Relaxed structures: amorphous Ge10Te51Se39

A learned potential made each cell by melting and quenching, and DFT then relaxed it at 0 K.

A cell of the glass, with its volume free (10 Ge, 39 Se and 51 Te atoms), relaxed in r2SCAN+rVV10:
100
Lattice="14.9232 0 0 0 14.9232 0 0 0 14.9232" pbc="T T T"
Se 9.649 1.653 0.485
Se 8.19 5.42 0.523
Se 12.11 4.607 0.74
Te 11.931 0.525 0.902
Te 13.372 6.803 1.237
Se 1.974 13.606 1.154
Se 13.786 11.063 1.294
Te 2.715 8.625 1.366
Te 9.938 10.589 1.495
Te 6.277 4.404 1.806
Te 7.351 14.88 1.967
Te 2.461 6.011 2.187
Te 10.062 4.857 2.251
Se 4.202 1.603 2.361
Te 0.126 0.211 2.49
Se 6.472 8.47 2.6
Se 5.666 12.974 2.574
Te 1.815 2.566 2.695
Ge 3.653 14.236 2.688
Te 14.792 9.241 2.885
Te 10.676 12.904 2.89
Se 13.34 12.575 2.977
Te 4.205 9.888 3.346
Te 14.877 5.823 3.359
Te 9.949 7.802 3.518
Te 12.897 1.999 3.792
Te 6.127 6.331 3.889
Te 1.637 11.484 4.175
Se 2.545 13.885 4.835
Te 6.737 0.46 4.936
Te 12.794 9.166 4.931
Te 10.665 0.285 5.121
Se 9.662 9.987 5.138
Se 8.012 2.794 5.161
Te 4.108 3.938 5.507
Te 8.982 6.153 5.541
Te 7.168 10.311 5.662
Te 2.706 7.916 5.774
Se 8.436 13.874 5.988
Te 13.84 3.36 6.066
Se 13.767 13.024 6.19
Se 9.794 2.217 6.576
Te 4.542 13.013 6.588
Te 2.573 1.912 6.776
Se 1.327 6.075 7.022
Te 14.095 10.503 6.973
Te 11.319 6.159 7.131
Se 6.604 8.269 7.153
Te 6.162 4.312 7.263
Te 2.71 9.772 7.759
Te 14.397 7.361 8.212
Ge 12.686 13.465 8.243
Te 4.147 0.339 8.305
Te 14.345 1.817 8.29
Se 10.738 12.112 8.269
Te 6.647 11.991 8.41
Se 12.072 0.772 8.831
Te 10.574 8.176 8.849
Se 4.831 5.827 8.968
Se 9.212 4.414 9.117
Te 5.272 9.418 9.057
Se 14.484 12.675 9.608
Se 1.77 4.928 10.286
Se 8.2 14.383 10.284
Ge 9.527 6.387 10.442
Te 1.015 8.325 10.359
Ge 9.841 12.677 10.399
Se 2.241 2.621 10.53
Se 3.385 11.634 10.63
Te 7.625 3.121 10.812
Ge 6.096 5.2 10.927
Te 5.8 13.031 10.924
Te 12.697 4.204 11.01
Se 8.918 10.65 11.193
Se 7.48 7.096 11.434
Ge 13.347 12.146 11.613
Se 12.668 9.885 11.84
Se 11.481 13.604 11.885
Ge 0.093 5.084 11.96
Se 14.392 0.758 12.295
Te 3.976 7.977 12.344
Te 11.058 5.885 12.514
Se 14.757 7.348 12.474
Ge 1.514 2.055 12.746
Ge 3.228 10.472 12.689
Se 4.616 4.718 12.786
Ge 10.549 10.272 12.906
Te 8.849 0.594 13.149
Te 5.697 2.47 13.339
Te 0.266 12.84 13.346
Te 3.571 0.568 13.39
Te 12.538 2.066 13.431
Se 1.001 10.371 13.539
Se 0.913 3.996 13.941
Te 6.817 13.902 14.138
Se 9.646 8.535 14.162
Te 6.702 10.187 14.206
Se 5.614 7.913 14.352
Se 10.69 12.105 14.407
Se 4.42 11.397 14.522

A cell of the glass, with its volume free (10 Ge, 39 Se and 51 Te atoms), relaxed in r2SCAN+rVV10:
100
Lattice="15.1143 0 0 0 15.1143 0 0 0 15.1143" pbc="T T T"
Se 14.185 10.618 0.27
Se 0.771 0.992 0.367
Te 2.609 12.271 0.689
Te 5.436 9.572 0.829
Ge 10.939 1.181 1.149
Te 9.417 10.161 1.321
Se 0.15 12.523 1.27
Te 2.079 7.685 1.516
Te 11.634 5.758 1.566
Te 5.81 12.279 1.724
Te 4.957 4.025 1.775
Te 9.223 3.026 1.892
Se 1.844 0.078 2.276
Te 7.924 7.98 2.267
Te 0.308 5.782 2.431
Se 12.32 0.028 2.746
Te 5.523 0.17 2.838
Te 8.282 11.976 3.033
Te 12.49 11.8 3.334
Te 10.203 7.023 3.601
Se 1.072 1.509 3.998
Te 5.855 5.413 3.992
Se 0.476 9.152 4.146
Te 7.962 0.218 4.17
Te 13.035 9.237 4.228
Se 3.594 10.511 4.276
Te 3.057 3.123 4.48
Se 7.954 4.192 4.801
Te 11.409 4.221 4.75
Te 3.834 14.381 4.89
Te 1.086 5.03 4.958
Te 11.529 0.469 5.154
Ge 1.552 10.83 5.417
Se 11.238 12.465 5.499
Se 0.503 12.986 5.555
Se 13.046 2.416 5.668
Te 12.986 6.265 5.845
Te 3.993 8.108 5.898
Te 6.653 8.89 5.874
Te 5.372 12.347 5.861
Te 9.726 10.43 6.012
Te 7.258 2.062 6.082
Se 6.88 14.029 7.316
Se 4.755 5.985 7.569
Se 1.768 10.4 7.761
Te 2.332 0.894 7.945
Se 8.346 5.885 7.85
Ge 0.55 12.428 7.869
Te 10.857 9.064 8.102
Se 0.453 2.605 8.199
Te 1.84 6.584 8.294
Te 14.44 7.795 8.317
Se 6.519 9.341 8.398
Se 10.515 3.153 8.526
Te 10.513 14.378 8.61
Te 13.258 5.292 8.657
Ge 6.493 6.986 8.851
Se 13.564 12.044 8.931
Te 13.272 14.593 9.017
Se 5.457 14.416 9.15
Se 1.432 14.1 9.364
Ge 9.371 4.863 9.714
Ge 10.334 1.379 10.101
Se 2.781 8.105 10.124
Te 9.243 10.278 10.056
Ge 0.919 3.302 10.454
Te 5.868 12.434 10.691
Se 3.164 3.981 10.931
Te 11.109 6.411 10.916
Se 8.203 1.454 11.133
Se 14.363 4.834 11.123
Se 7.725 3.909 11.16
Se 6.417 6.611 11.209
Se 12.264 1.338 11.517
Se 14.245 9.191 11.677
Te 5.425 9.009 11.788
Se 0.892 1.347 11.856
Ge 1.259 8.108 11.968
Se 5.033 1.426 12.316
Te 10.691 10.424 12.341
Se 11.937 12.744 12.42
Te 7.571 13.601 12.486
Ge 2.886 2.377 12.677
Se 0.261 13.047 12.653
Te 11.664 3.348 13.097
Se 1.086 6.078 13.218
Te 9.534 7.153 13.161
Ge 0.12 10.748 13.2
Te 2.755 13.459 13.227
Se 2.298 9.774 13.293
Te 7.108 9.902 13.743
Te 5.699 14.845 14.181
Te 8.41 3.139 14.366
Se 2.998 6.41 14.596
Te 11.785 7.675 14.706
Te 6.437 5.045 14.789
Te 11.596 12.971 14.914
Se 9.673 14.712 15.021
Se 12.742 2.274 15.097
Te 2.052 3.17 15.051

A cell of the glass, with its volume free (10 Ge, 39 Se and 51 Te atoms), relaxed in r2SCAN+rVV10:
100
Lattice="15.0335 0 0 0 15.0335 0 0 0 15.0335" pbc="T T T"
Te 9.755 1.283 0.249
Se 12.574 9.121 0.164
Se 2.692 14.658 0.298
Ge 14.645 10.257 0.401
Ge 2.453 4.398 0.684
Se 14.735 2.087 0.79
Se 5.679 9.065 0.767
Te 13.096 13.475 0.806
Te 10.283 5.412 0.948
Se 3.84 6.32 0.868
Te 7.721 6.907 1.08
Se 0.353 5.427 1.159
Ge 1.728 7.361 1.339
Se 9.263 8.946 1.33
Ge 7.417 10.493 1.299
Se 7.981 2.967 1.453
Se 3.191 2.92 2.412
Te 6.716 0.95 2.508
Ge 12.674 9.178 2.57
Te 11.033 0.66 2.672
Te 5.184 12.88 2.682
Ge 1.01 2.084 2.787
Se 14.657 10.526 2.769
Te 3.464 10.816 3.2
Se 7.018 6.085 3.373
Se 13.27 7.055 3.412
Se 7.323 11.645 3.409
Te 11.12 5.564 3.561
Se 1.654 8.146 3.587
Se 10.874 10.345 3.578
Se 1.378 14.957 3.632
Se 14.182 14.575 4.237
Te 8.429 3.777 4.322
Te 3.175 6.134 4.255
Te 8.764 0.632 4.365
Se 15.031 3.534 4.38
Te 12.309 11.686 5.3
Te 13.131 2.078 5.445
Te 8.628 7.895 5.7
Te 6.303 9.303 5.795
Te 3.052 10.864 5.971
Se 0.516 10.99 6.18
Te 6.12 13.785 6.33
Te 5.272 5.342 6.602
Te 3.398 14.025 6.7
Te 10.977 0.122 6.82
Te 2.904 1.866 6.778
Se 9.266 3.934 6.858
Te 12.102 4.539 6.879
Te 2.575 6.437 6.938
Te 14.801 7.944 6.948
Te 10.082 11.708 7.006
Te 14.832 13.444 7.03
Te 14.75 5.301 7.785
Te 9.956 9.092 7.845
Te 8.981 1.498 8.128
Te 13.788 1.06 8.21
Te 5.425 3.178 8.321
Te 5.383 9.249 8.504
Te 7.011 12.384 8.538
Te 1.187 2.328 8.88
Se 6.78 7.105 9.28
Te 13.478 9.119 9.273
Te 2.817 8.259 9.708
Se 2.356 11.882 9.772
Te -0.001 12.993 9.833
Se 11.433 6.058 9.925
Te 7.55 4.312 10.005
Te 11.467 13.159 9.976
Te 8.444 14.219 10.153
Se 5.999 0.55 10.376
Te 10.701 3.803 10.943
Te 3.86 6.101 10.977
Te 11.336 10.48 10.953
Te 3.082 0.548 11.284
Se 7.225 10.353 11.291
Ge 7.061 7.994 11.504
Te 14.943 8.565 11.588
Se 13.026 3.04 11.804
Se 12.399 14.641 11.921
Te 11.11 7.529 12.037
Te 0.518 5.874 12.066
Se 9.223 1.294 12.235
Se 6.346 3.957 12.249
Te 2.633 11.266 12.231
Se 0.635 0.456 12.297
Ge 6.914 1.639 12.274
Se 8.757 6.845 12.744
Se 5.101 7.421 12.79
Te 9.02 11.09 12.954
Se 4.807 12.297 13.018
Se 13.66 4.717 13.307
Ge 4.133 14.548 13.442
Se 2.754 3.293 13.658
Te 11.083 13.797 13.966
Se 6.043 0.684 14.249
Ge 1.428 1.384 14.323
Se 14.812 12.319 14.304
Se 1.58 9.079 14.749
Se 7.719 12.319 14.855

A cell of the glass, with its volume free (10 Ge, 39 Se and 51 Te atoms), relaxed in r2SCAN+rVV10:
100
Lattice="14.9356 0 0 0 14.9356 0 0 0 14.9356" pbc="T T T"
Ge 8.066 12.096 0.116
Te 5.233 5.334 0.176
Se 5.684 12.435 0.274
Se 12.59 3.736 0.384
Se 8.617 9.802 0.431
Se 14.818 12.847 0.569
Te 2.669 7.644 0.678
Te 0.561 9.494 0.985
Se 11.155 7.573 1.126
Se 8.966 4.162 1.175
Te 0.049 0.428 1.261
Ge 11.062 5.231 1.456
Te 11.319 12.809 1.57
Se 8.9 13.554 1.789
Te 2.563 3.536 2.044
Te 7.213 5.884 2.042
Se 2.452 0.026 2.283
Te 2.07 12.365 2.341
Te 5.044 10.082 2.838
Te 1.017 5.767 2.999
Te 11.754 1.423 3.08
Te 14.007 3.729 3.379
Se 7.867 10.519 3.613
Se 5.994 2.186 3.697
Se 11.877 5.127 3.72
Te 13.805 7.89 3.936
Te 5.509 14.613 3.943
Te 10.524 10.843 4.103
Se 9.437 1.475 4.171
Te 14.541 12.02 4.281
Te 5.216 7.812 4.392
Se 3.826 11.725 4.364
Te 3.892 3.371 4.523
Te 1.237 9.323 4.517
Te 13.493 14.778 4.629
Se 9.322 7.061 4.755
Ge 7.605 8.686 5.145
Se 9.568 12.833 5.409
Se 2.448 14.345 6.106
Te 12.746 10.913 6.326
Se 6.284 14.067 6.325
Te 12.795 7.289 6.582
Te 9.939 1.366 6.653
Te 12.665 3.326 6.846
Te 8.686 5.493 6.787
Te 11.51 13.759 6.787
Te 2.724 6.058 6.941
Se 14.313 5.296 7.026
Se 5.232 2.805 7.225
Te 1.653 8.552 7.22
Se 5.134 6.633 7.649
Ge 4.233 13.838 7.592
Te 7.425 9.379 7.663
Te 0.631 14.808 7.882
Se 1.241 2.431 8.005
Se 9.91 9.56 8.044
Te 14.874 11.616 8.034
Se 3.903 11.535 8.265
Te 10.543 6.333 8.711
Ge 3.489 2.227 8.756
Ge 5.589 4.581 8.828
Te 11.455 3.654 9.302
Te 7.772 13.048 9.283
Se 12.761 0.883 9.397
Te 10.41 11.964 9.392
Te 8.34 0.79 9.633
Se 7.764 4.437 9.567
Se 4.105 0.101 9.654
Se 3.8 3.983 10.331
Te 13.92 7.892 10.32
Te 13.456 10.971 10.313
Se 14.93 5.443 10.379
Te 4.037 11.585 10.824
Te 1.34 9.35 10.962
Te 11.404 14.503 11.017
Se 2.922 7.311 11.29
Te 6.279 9.997 11.275
Se 9.256 8.739 11.496
Se 1.048 13.157 11.566
Te 0.959 2.144 11.65
Te 8.768 1.286 12.331
Te 10.373 6.437 12.298
Te 6.321 2.552 12.385
Ge 4.819 8.165 12.454
Ge 14.314 5.076 12.607
Te 2.308 0.035 12.823
Te 11.989 3.81 12.811
Se 6.101 6.182 12.821
Se 9.058 12.393 12.902
Se 13.027 13.757 12.893
Ge 9.757 10.146 13.303
Se 12.152 10.036 13.542
Se 5.231 13.937 13.487
Te 1.18 11.294 13.554
Se 0.981 3.678 13.708
Ge 12.076 7.683 13.862
Se 14.338 6.977 14.021
Se 4.321 9.263 14.499
Te 5.239 1.377 14.604
Te 11.992 0.103 14.863

A cell of the glass, with its volume free (10 Ge, 39 Se and 51 Te atoms), relaxed in r2SCAN+rVV10:
100
Lattice="15.0407 0 0 0 15.0407 0 0 0 15.0407" pbc="T T T"
Te 11.002 9.64 0.134
Te 0.102 9.508 0.206
Se 12.492 6.029 0.546
Ge 7.651 6.196 0.746
Se 8.756 12.485 0.754
Se 7.442 8.526 0.863
Te 1.51 0.293 1.237
Te 4.42 0.754 1.179
Ge 13.636 2.488 1.233
Se 13.666 0.13 1.417
Se 5.74 5.009 1.609
Te 1.704 11.039 1.883
Se 0.458 3.562 2.087
Te 12.219 7.959 2.134
Se 8.015 1.822 2.247
Se 11.644 3.253 2.391
Se 9.188 5.661 2.449
Se 5.37 11.258 2.748
Te 3.299 7.317 2.781
Ge 7.724 11.756 2.82
Se 4.027 2.694 2.877
Ge 7.507 4.046 2.911
Se 13.854 12.06 3.484
Te 11.637 0.507 3.61
Se 8.522 9.699 3.689
Te 11.255 12.702 3.982
Te 12.885 4.885 4.098
Te 1.457 8.721 4.184
Se 8.466 13.43 4.259
Te 2.747 1.298 4.609
Ge 7.931 1.542 4.614
Te 3.055 12.845 4.675
Te 14.724 2.784 4.915
Te 3.699 5.416 4.872
Te 5.96 9.775 4.862
Se 7.233 3.782 5.226
Se 13.138 8.497 5.18
Se 6.313 15.005 5.403
Se 10.088 1.311 5.58
Ge 14.323 12.237 5.748
Te 3.182 10.322 5.847
Se 11.297 4.973 5.933
Te 10.788 8.021 6.11
Te 1.38 5.366 6.184
Se 9.867 10.504 6.333
Se 1.208 13.58 6.345
Te 4.68 1.586 6.584
Te 12.373 13.724 6.767
Te 14.359 9.925 7.093
Se 13.539 2.247 7.179
Te 8.087 6.565 7.686
Te 5.13 12.544 8.032
Te 5.073 6 8.312
Te 5.924 8.616 8.383
Te 11.106 11.527 8.367
Te 9.055 14.181 8.434
Se 7.619 1.459 8.763
Te 14.367 3.988 8.827
Te 2.345 6.774 8.909
Te 12.327 7.767 9.016
Te 3.662 14.689 9.005
Te 0.55 11.871 9.229
Te 1.922 3.057 9.367
Te 13.714 13.955 9.394
Te 3.213 9.336 9.474
Te 7.264 12.619 9.826
Se 10.695 9.29 10.034
Te 11.12 5.251 10.055
Te 8.676 6.289 10.388
Te 6.182 0.812 10.743
Se 14.57 8.259 10.676
Se 4.958 3.019 10.878
Te 0.503 0.907 11.246
Se 11.3 1.079 11.221
Te 14.37 10.637 11.419
Te 2.863 13.732 11.615
Te 1.795 4.744 11.799
Se 4.646 11.893 11.971
Se 9.539 12.756 12.151
Se 7.656 9.851 12.455
Ge 9.682 0.061 12.665
Se 7.766 1.406 12.843
Te 2.806 8.178 12.819
Te 5.605 6.273 12.866
Se 14.33 14.408 13.023
Se 11.146 8.145 13.207
Ge 12.568 0.925 13.253
Te 13.675 7.066 13.54
Te 1.649 2.539 13.562
Se 7.968 5.402 13.573
Te 4.442 2.138 13.675
Ge 7.85 11.906 13.659
Se 5.723 12.889 13.847
Se 13.382 3.077 13.934
Ge 6.195 8.591 13.892
Te 1.534 6.211 14.437
Se 4.099 9.487 14.587
Se 10.862 0.181 14.728
Se 13.155 11.108 14.899
Te 2.073 12.994 14.937

A cell of the glass, with its volume free (10 Ge, 39 Se and 51 Te atoms), relaxed in r2SCAN+rVV10:
100
Lattice="14.9207 0 0 0 14.9207 0 0 0 14.9207" pbc="T T T"
Te 3.274 0.338 0.22
Te 8.758 1.959 0.159
Se 12.691 1.954 0.217
Te 3.904 10.961 0.473
Se 12.412 7.022 0.61
Se 2.673 7.867 0.681
Se 7.25 13.754 0.694
Te 13.532 9.32 0.816
Te 8.158 5.807 1.301
Te 0.008 12.503 1.431
Te 7.426 9.927 1.463
Te 10.866 0.913 1.681
Se 13.936 5.553 1.743
Te 4.896 13.483 1.664
Te 0.246 1.16 2.143
Te 11.546 10.78 2.097
Te 6.152 3.22 2.604
Te 1.413 3.575 2.826
Te 8.109 12.261 2.777
Te 4.501 5.472 2.95
Te 1.752 13.76 3.142
Te 5.272 9.226 3.187
Te 10.309 7.279 3.499
Se 4.851 1.308 3.678
Te 10.23 3.724 4.038
Se 1.29 7.287 4.227
Se 12.787 11.697 4.315
Se 2.573 9.276 4.544
Te 13.094 0.956 4.658
Te 9.144 1.309 4.754
Te 14.08 9.196 4.896
Te 8.558 5.806 5.022
Te 4.547 11.819 4.981
Se 6.713 8.493 5.239
Se 0.409 3.995 5.383
Te 8.673 10.267 5.417
Se 4.369 5.386 5.649
Ge 2.035 5.662 5.828
Te 11.948 7.849 5.769
Se 11.081 12.242 5.817
Te 5.889 0.461 5.971
Te 0.44 0.708 6.179
Te 0.723 12.847 6.227
Se 3.753 14.025 6.233
Te 11.116 0.303 6.687
Se 7.796 11.935 7.129
Te 5.184 10.701 7.427
Te 3.583 2.715 7.65
Te 2.446 9.785 7.675
Se 7.421 3.476 7.787
Se 11.25 2.64 7.93
Se 1.942 6.412 8.151
Se 10.064 6.366 8.248
Se 6.173 7.03 8.339
Ge 7.877 5.56 8.788
Se 0.339 12.584 8.787
Se 8.697 0.031 9.013
Ge 9.137 2.301 8.958
Te 13.515 9.238 9.006
Ge 1.97 4.142 9.05
Te 14.064 6.542 9.07
Te 13.453 14.329 9.145
Se 14.702 3.125 9.243
Te 5.834 0.436 9.328
Te 2.946 0.56 9.338
Te 11.452 12.412 9.448
Te 11.563 5.534 10.182
Te 5.96 12.708 10.211
Se 9.617 10.039 10.295
Se 6.318 8.498 10.476
Te 2.505 9.956 10.486
Te 5.369 4.197 11.248
Se 7.855 5.101 11.225
Se 9.146 3.095 11.273
Te 4.008 7.812 11.337
Se 2.357 4.347 11.434
Se 11.425 0.91 11.613
Ge 0.311 3.105 11.577
Se 13.49 9.6 11.562
Te 3.6 13.015 11.605
Ge 11.051 13.468 11.798
Ge 11.196 9.112 11.857
Se 10.651 6.82 12.209
Ge 8.63 10.894 12.352
Te 0.655 0.696 12.469
Se 8.805 13.264 12.507
Se 6.432 10.286 12.579
Te 13.521 4.59 12.829
Te 4.761 0.483 12.885
Ge 13.101 0.472 13.285
Se 12.646 13.084 13.585
Te 5.784 3.346 13.832
Se 1.113 7.516 13.887
Se 10.253 9.96 13.87
Te 1.668 11.887 14.153
Se 6.794 7.172 14.561
Ge 0.329 5.371 14.672
Se 9.704 4.324 14.789
Te 4.404 5.862 14.772
Se 2.124 3.884 14.917
